Relaxed structures from a DFT study of gaseous Rh(OH)3; name: trihydroxorhodium

They can include metastable forms and fragments. An ion may have rearranged or come apart. Learned potentials proposed many of the starting structures.

The neutral form of Rh(OH)3 (3 H, 3 O and 1 Rh atoms, singlet), relaxed in ωB97X-D3(BJ):
7
pbc="F F F"
Rh -0.479 0.034 0.128
O -0.683 -1.591 -0.672
H 0.149 -1.922 -1.037
O 0.114 0.12 1.849
H 1.078 0.073 1.903
O -0.519 1.548 -0.886
H 0.339 1.739 -1.286

The cation of Rh(OH)3 (3 H, 3 O and 1 Rh atoms, charge +1, doublet), relaxed in ωB97X-D3(BJ):
7
pbc="F F F"
Rh -0.054 -0.099 0.007
O -0.239 -0.049 1.783
H 0.138 0.724 2.242
O 1.283 -1.046 -0.705
H 2.093 -0.555 -0.939
O -1.214 0.754 -1.046
H -2.007 0.27 -1.341

The anion of Rh(OH)3 (3 H, 3 O and 1 Rh atoms, charge -1, doublet), relaxed in ωB97X-D3(BJ):
7
pbc="F F F"
Rh -0.053 0.717 0.385
O -0.158 -1.052 -0.508
H 0.743 -1.211 -0.806
O 0.33 -0.084 2.12
H 0.266 -1.037 1.991
O -0.469 1.672 -1.262
H -0.658 0.995 -1.92
